Relaxed crystal structures

VO(AsO4) (P4/n), relaxed in r2SCAN+rVV10:
{"group": "P4/n", "origin": 2, "cell": {"a": 6.132, "c": 4.255}, "sites": [["V", "2c", 0.25, 0.25, 0.8119], ["As", "2b", 0.25, 0.75, 0.5], ["O", "2c", 0.25, 0.25, 0.1837], ["O", "8g", 0.3258, 0.5401, 0.7292]]}

VMoO5 (P4/n), relaxed in r2SCAN+rVV10:
{"group": "P4/n", "origin": 2, "cell": {"a": 6.547, "c": 4.161}, "sites": [["V", "2c", 0.25, 0.25, 0.8432], ["Mo", "2b", 0.25, 0.75, 0.5], ["O", "2c", 0.25, 0.25, 0.2285], ["O", "8g", 0.304, 0.5355, 0.7432]]}

V2O5 (P4/n), relaxed in r2SCAN+rVV10:
{"group": "P4/n", "origin": 2, "cell": {"a": 6.286, "c": 4.258}, "sites": [["V", "2c", 0.25, 0.25, 0.8247], ["V", "2b", 0.25, 0.75, 0.5], ["O", "2c", 0.25, 0.25, 0.1971], ["O", "8g", 0.3036, 0.5349, 0.7303]]}

GaVO4 (R-3), relaxed in r2SCAN+rVV10:
{"group": "R-3", "cell": {"a": 4.963, "c": 20.816}, "sites": [["Ga", "6c", 0, 0, 0.3325], ["V", "6c", 0, 0, 0.0834], ["O", "6c", 0, 0, 0.159], ["O", "18f", 0.3368, -0.0021, 0.0526]]}

NbV3O4(AsO4)4 (P4), relaxed in r2SCAN+rVV10:
{"group": "P4", "cell": {"a": 6.216, "c": 8.384}, "sites": [["Nb", "1a", 0, 0, 0.4148], ["V", "1a", 0, 0, 0.9002], ["V", "1b", 0.5, 0.5, 0.0927], ["V", "1b", 0.5, 0.5, 0.5971], ["As", "2c", 0, 0.5, 0.2429], ["As", "2c", 0, 0.5, 0.7522], ["O", "1a", 0, 0, 0.6219], ["O", "1a", 0, 0, 0.0908], ["O", "1b", 0.5, 0.5, 0.9042], ["O", "1b", 0.5, 0.5, 0.4082], ["O", "4d", 0.0785, 0.2986, 0.362], ["O", "4d", 0.0704, 0.2917, 0.8689], ["O", "4d", 0.4244, 0.2116, 0.1315], ["O", "4d", 0.4307, 0.2103, 0.636]]}

VAsO3 (R-3), relaxed in r2SCAN+rVV10:
{"group": "R-3", "cell": {"a": 4.87, "c": 19.087}, "sites": [["V", "6c", 0, 0, 0.3332], ["As", "6c", 0, 0, 0.1033], ["O", "18f", 0.3269, -0.0004, 0.0593]]}

VSbO3 (R-3), relaxed in r2SCAN+rVV10:
{"group": "R-3", "cell": {"a": 5.012, "c": 20.258}, "sites": [["V", "6c", 0, 0, 0.3332], ["Sb", "6c", 0, 0, 0.1033], ["O", "18f", 0.3427, -0.0002, 0.0555]]}

AlVAs2O6 (R3), relaxed in r2SCAN+rVV10:
{"group": "R3", "cell": {"a": 4.848, "c": 18.873}, "sites": [["Al", "3a", 0, 0, 0.3333], ["V", "3a", 0, 0, 0.6669], ["As", "3a", 0, 0, 0.1005], ["As", "3a", 0, 0, 0.8996], ["O", "9b", 0.3247, 0.985, 0.0569], ["O", "9b", 0.6607, 0.9858, 0.9432]]}
